Relaxed surfaces of GeTeBi30In32 (P-43m)

Miller indices refer to the conventional cell with roughly a = 13.4 Å. A slab's termination, or an adsorbate's site, needn't be the most stable one. Unless it was free, the lattice is the bulk crystal's, which may come from another functional.

A (110) slab (30 Bi, 1 Ge, 32 In and 1 Te atoms), relaxed in r2SCAN with the first 32 atoms held:
64
Lattice="13.47 0 0 0 19.0494 0 0 0 21.7182" pbc="T T F"
Bi 0 0 9.664
Te 6.735 0 9.664
In 5.014 2.434 9.664
In 11.81 2.404 9.664
Bi 6.755 4.772 9.664
Bi 13.442 4.824 9.664
In 5.024 7.142 9.664
In 11.94 7.361 9.664
Ge 0 9.525 9.664
Bi 6.735 9.525 9.664
In 11.94 11.689 9.664
In 5.024 11.908 9.664
Bi 13.442 14.225 9.664
Bi 6.755 14.277 9.664
In 5.014 16.616 9.664
In 11.81 16.645 9.664
In 1.53 9.525 11.828
Bi 10.109 2.4 12.036
In 1.685 4.781 12.025
Bi 3.324 7.194 12.034
Bi 10.146 7.155 11.995
In 8.446 9.525 12.047
Bi 3.324 11.855 12.034
Bi 10.146 11.895 11.995
In 1.685 14.269 12.025
Bi 10.109 16.649 12.036
In 1.66 0 12.068
In 8.456 0 12.098
Bi 3.361 2.372 12.064
In 8.435 4.79 12.05
In 8.435 14.259 12.05
Bi 3.361 16.677 12.064
Bi 3.705 2.39 7.048
Bi 3.705 16.659 7.048
Bi 10.394 2.405 7.069
Bi 3.617 7.236 7.082
Bi 10.497 7.176 7.068
Bi 3.617 11.814 7.082
Bi 10.497 11.874 7.068
Bi 10.394 16.644 7.069
In 2.288 0 7.89
In 9.051 0 7.906
In 2.278 4.804 7.909
In 9.046 4.834 7.91
In 9.021 9.525 7.892
In 2.278 14.245 7.909
In 9.046 14.215 7.91
In 2.049 9.525 8.035
In 5.652 2.419 13.824
In 12.382 2.38 13.843
In 5.607 7.173 13.802
In 12.38 7.164 13.821
In 5.607 11.876 13.802
In 12.38 11.886 13.821
In 5.652 16.63 13.824
In 12.382 16.67 13.843
Bi 7.033 0 14.647
Bi 0.408 9.525 14.58
Bi 0.329 0 14.694
Bi 0.34 4.764 14.652
Bi 7.062 4.802 14.659
Bi 7.068 9.525 14.656
Bi 7.062 14.247 14.659
Bi 0.34 14.286 14.652

A (110) slab (30 Bi, 1 Ge, 32 In and 1 Te atoms), relaxed in r2SCAN with the first 32 atoms held:
64
Lattice="13.47 0 0 0 19.0494 0 0 0 21.7182" pbc="T T F"
Bi 3.705 2.39 5.798
Bi 10.394 2.405 5.819
Bi 3.617 7.236 5.832
Bi 10.497 7.176 5.818
Bi 3.617 11.814 5.832
Bi 10.497 11.874 5.818
Bi 10.394 16.644 5.819
Bi 3.705 16.659 5.798
In 2.288 0 6.64
In 9.021 9.525 6.642
In 9.051 0 6.656
In 2.278 4.804 6.659
In 9.046 4.834 6.66
In 2.278 14.245 6.659
In 9.046 14.215 6.66
In 2.049 9.525 6.785
Bi 0 0 8.414
Te 6.735 0 8.414
In 5.014 2.434 8.414
In 11.81 2.404 8.414
Bi 6.755 4.772 8.414
Bi 13.442 4.824 8.414
In 5.024 7.142 8.414
In 11.94 7.361 8.414
Ge 0 9.525 8.414
Bi 6.735 9.525 8.414
In 11.94 11.689 8.414
In 5.024 11.908 8.414
Bi 13.442 14.225 8.414
Bi 6.755 14.277 8.414
In 5.014 16.616 8.414
In 11.81 16.645 8.414
Bi 10.113 7.172 10.726
In 1.414 9.525 10.676
Bi 10.113 11.877 10.726
Bi 3.346 2.381 10.809
Bi 10.069 2.431 10.76
In 1.632 4.8 10.849
Bi 3.307 7.214 10.781
Bi 3.307 11.836 10.781
In 1.632 14.249 10.849
Bi 10.069 16.619 10.76
Bi 3.346 16.668 10.809
In 1.611 0 10.885
In 8.445 0 10.926
In 8.346 4.831 10.897
In 8.347 9.525 10.898
In 8.346 14.219 10.897
In 5.606 2.412 12.601
In 12.313 2.382 12.595
In 5.538 7.17 12.606
In 12.306 7.159 12.602
In 5.538 11.879 12.606
In 12.306 11.89 12.602
In 5.606 16.637 12.601
In 12.313 16.668 12.595
Bi 0.319 9.525 13.413
Bi 0.251 0 13.483
Bi 6.993 0 13.452
Bi 0.269 4.761 13.454
Bi 6.99 4.801 13.494
Bi 6.988 9.525 13.499
Bi 6.99 14.248 13.494
Bi 0.269 14.289 13.454

A (110) slab with H added as an adsorbate (30 Bi, 1 Ge, 1 H, 32 In and 1 Te atoms), relaxed in r2SCAN with the first 32 atoms held:
65
Lattice="13.47 0 0 0 19.0494 0 0 0 21.7182" pbc="T T F"
Bi 0.329 0 5.774
Bi 7.033 0 5.821
Bi 0.34 4.764 5.816
Bi 7.062 4.802 5.809
Bi 7.068 9.525 5.812
Bi 7.062 14.247 5.809
Bi 0.34 14.286 5.816
Bi 0.408 9.525 5.888
In 5.652 2.419 6.645
In 12.382 2.38 6.625
In 12.38 7.164 6.647
In 12.38 11.886 6.647
In 5.652 16.63 6.645
In 12.382 16.67 6.625
In 5.607 7.173 6.666
In 5.607 11.876 6.666
In 1.66 0 8.4
In 8.456 0 8.37
Bi 3.361 2.372 8.404
Bi 10.109 2.4 8.432
In 1.685 4.781 8.443
In 8.435 4.79 8.418
Bi 3.324 7.194 8.434
In 8.446 9.525 8.421
Bi 3.324 11.855 8.434
In 1.685 14.269 8.443
In 8.435 14.259 8.418
Bi 10.109 16.649 8.432
Bi 3.361 16.677 8.404
Bi 10.146 7.155 8.474
Bi 10.146 11.895 8.474
In 1.53 9.525 8.64
Te 6.768 0 10.724
Bi 13.433 0 10.783
Bi 6.744 4.773 10.805
Bi 13.423 4.791 10.8
Bi 6.713 9.525 10.788
Ge 13.44 9.525 10.789
Bi 6.744 14.276 10.805
Bi 13.423 14.259 10.8
In 4.996 2.387 10.852
In 11.664 2.388 10.943
In 4.948 7.142 10.896
In 11.87 7.347 10.904
In 11.87 11.703 10.904
In 4.948 11.907 10.896
In 4.996 16.663 10.852
In 11.664 16.662 10.943
In 1.985 9.525 12.462
In 2.223 0 12.588
In 8.996 4.748 12.639
In 2.235 4.768 12.578
In 8.963 9.525 12.604
In 2.235 14.281 12.578
In 8.996 14.301 12.639
In 8.472 0 13.155
Bi 10.296 2.299 13.492
Bi 3.683 2.366 13.459
Bi 3.533 7.226 13.451
Bi 10.417 7.157 13.458
Bi 3.533 11.823 13.451
Bi 10.417 11.892 13.458
Bi 3.683 16.683 13.459
Bi 10.296 16.751 13.492
H 7.136 0 14.284

A (110) slab with H added as an adsorbate (30 Bi, 1 Ge, 1 H, 32 In and 1 Te atoms), relaxed in r2SCAN with the first 32 atoms held:
65
Lattice="13.47 0 0 0 19.0494 0 0 0 21.7182" pbc="T T F"
Bi 0.329 0 5.774
Bi 7.033 0 5.821
Bi 0.34 4.764 5.816
Bi 7.062 4.802 5.809
Bi 7.068 9.525 5.812
Bi 7.062 14.247 5.809
Bi 0.34 14.286 5.816
Bi 0.408 9.525 5.888
In 5.652 2.419 6.645
In 12.382 2.38 6.625
In 12.38 7.164 6.647
In 12.38 11.886 6.647
In 5.652 16.63 6.645
In 12.382 16.67 6.625
In 5.607 7.173 6.666
In 5.607 11.876 6.666
In 1.66 0 8.4
In 8.456 0 8.37
Bi 3.361 2.372 8.404
Bi 10.109 2.4 8.432
In 1.685 4.781 8.443
In 8.435 4.79 8.418
Bi 3.324 7.194 8.434
In 8.446 9.525 8.421
Bi 3.324 11.855 8.434
In 1.685 14.269 8.443
In 8.435 14.259 8.418
Bi 10.109 16.649 8.432
Bi 3.361 16.677 8.404
Bi 10.146 7.155 8.474
Bi 10.146 11.895 8.474
In 1.53 9.525 8.64
Ge 13.372 9.541 10.745
Bi 6.721 4.763 10.8
Bi 13.402 4.817 10.795
In 5.017 7.163 10.825
Bi 6.729 9.55 10.816
Bi 13.438 14.218 10.814
Bi 6.709 14.259 10.783
Te 6.726 19.039 10.754
Bi 13.431 19.046 10.784
In 4.958 2.406 10.874
In 11.719 2.401 10.899
In 11.838 7.364 10.937
In 11.83 11.716 10.901
In 4.93 11.895 10.898
In 4.949 16.613 10.877
In 11.74 16.625 10.902
In 1.79 9.966 12.483
In 2.112 4.457 12.633
In 8.965 4.839 12.607
In 8.95 14.219 12.593
In 2.208 14.311 12.629
In 2.189 19.001 12.611
In 8.966 19.03 12.598
In 8.962 9.521 12.654
Bi 3.044 7.232 13.026
Bi 3.72 2.253 13.544
Bi 10.288 2.394 13.474
Bi 10.422 7.167 13.517
Bi 3.603 11.918 13.543
Bi 10.413 11.89 13.493
Bi 10.31 16.636 13.477
Bi 3.672 16.68 13.509
H 4.255 7.243 14.353

A (110) slab with Cl added as an adsorbate (30 Bi, 1 Cl, 1 Ge, 32 In and 1 Te atoms), relaxed in r2SCAN with the first 32 atoms held:
65
Lattice="13.47 0 0 0 19.0494 0 0 0 21.7182" pbc="T T F"
Bi 0.329 0 5.774
Bi 7.033 0 5.821
Bi 0.34 4.764 5.816
Bi 7.062 4.802 5.809
Bi 7.068 9.525 5.812
Bi 7.062 14.247 5.809
Bi 0.34 14.286 5.816
Bi 0.408 9.525 5.888
In 5.652 2.419 6.645
In 12.382 2.38 6.625
In 12.38 7.164 6.647
In 12.38 11.886 6.647
In 5.652 16.63 6.645
In 12.382 16.67 6.625
In 5.607 7.173 6.666
In 5.607 11.876 6.666
In 1.66 0 8.4
In 8.456 0 8.37
Bi 3.361 2.372 8.404
Bi 10.109 2.4 8.432
In 1.685 4.781 8.443
In 8.435 4.79 8.418
Bi 3.324 7.194 8.434
In 8.446 9.525 8.421
Bi 3.324 11.855 8.434
In 1.685 14.269 8.443
In 8.435 14.259 8.418
Bi 10.109 16.649 8.432
Bi 3.361 16.677 8.404
Bi 10.146 7.155 8.474
Bi 10.146 11.895 8.474
In 1.53 9.525 8.64
Te 6.744 0 10.699
Bi 13.45 0 10.797
Bi 6.731 4.78 10.794
Bi 13.428 4.799 10.803
Bi 6.711 9.525 10.787
Ge 13.436 9.525 10.786
Bi 6.731 14.269 10.794
Bi 13.428 14.25 10.803
In 4.981 2.397 10.863
In 11.68 2.393 10.94
In 4.938 7.15 10.902
In 11.867 7.348 10.904
In 11.867 11.702 10.904
In 4.938 11.899 10.902
In 4.981 16.652 10.863
In 11.68 16.656 10.94
In 1.98 9.525 12.462
In 2.249 0 12.605
In 2.237 4.754 12.587
In 8.981 4.776 12.619
In 8.96 9.525 12.603
In 2.237 14.295 12.587
In 8.981 14.274 12.619
In 8.577 0 13.012
Bi 10.294 2.343 13.492
Bi 3.706 2.37 13.483
Bi 3.522 7.227 13.453
Bi 10.415 7.162 13.459
Bi 3.522 11.823 13.453
Bi 10.415 11.888 13.459
Bi 3.706 16.68 13.483
Bi 10.294 16.706 13.492
Cl 6.707 0 14.573

A (110) slab with Cl added as an adsorbate (30 Bi, 1 Cl, 1 Ge, 32 In and 1 Te atoms), relaxed in r2SCAN with the first 32 atoms held:
65
Lattice="13.47 0 0 0 19.0494 0 0 0 21.7182" pbc="T T F"
Bi 3.705 2.39 5.798
Bi 10.394 2.405 5.819
Bi 3.617 7.236 5.832
Bi 10.497 7.176 5.818
Bi 3.617 11.814 5.832
Bi 10.497 11.874 5.818
Bi 10.394 16.644 5.819
Bi 3.705 16.659 5.798
In 2.288 0 6.64
In 9.021 9.525 6.642
In 9.051 0 6.656
In 2.278 4.804 6.659
In 9.046 4.834 6.66
In 2.278 14.245 6.659
In 9.046 14.215 6.66
In 2.049 9.525 6.785
Bi 0 0 8.414
Te 6.735 0 8.414
In 5.014 2.434 8.414
In 11.81 2.404 8.414
Bi 6.755 4.772 8.414
Bi 13.442 4.824 8.414
In 5.024 7.142 8.414
In 11.94 7.361 8.414
Ge 0 9.525 8.414
Bi 6.735 9.525 8.414
In 11.94 11.689 8.414
In 5.024 11.908 8.414
Bi 13.442 14.225 8.414
Bi 6.755 14.277 8.414
In 5.014 16.616 8.414
In 11.81 16.645 8.414
Bi 10.113 7.177 10.722
In 1.423 9.549 10.673
Bi 10.114 11.914 10.719
Bi 3.356 2.341 10.815
Bi 10.072 2.399 10.758
Bi 3.3 7.206 10.774
Bi 3.315 11.873 10.786
In 1.65 14.331 10.841
Bi 10.079 16.619 10.769
Bi 3.447 16.672 10.83
In 1.631 4.764 10.851
In 8.349 4.81 10.894
In 8.348 9.55 10.897
In 8.285 14.245 10.939
In 1.618 18.974 10.879
In 8.39 19.031 10.961
In 12.321 2.343 12.588
In 5.615 2.375 12.627
In 5.542 7.171 12.583
In 12.314 7.159 12.588
In 5.541 11.918 12.632
In 12.318 11.928 12.584
In 12.331 16.663 12.608
In 5.295 16.639 13.092
Bi 0.262 4.748 13.444
Bi 0.315 9.539 13.397
Bi 6.989 4.8 13.481
Bi 6.987 9.529 13.486
Bi 0.325 14.296 13.459
Bi 6.993 14.265 13.534
Bi 0.303 19.035 13.492
Bi 6.996 19.027 13.49
Cl 3.574 16.694 14.818
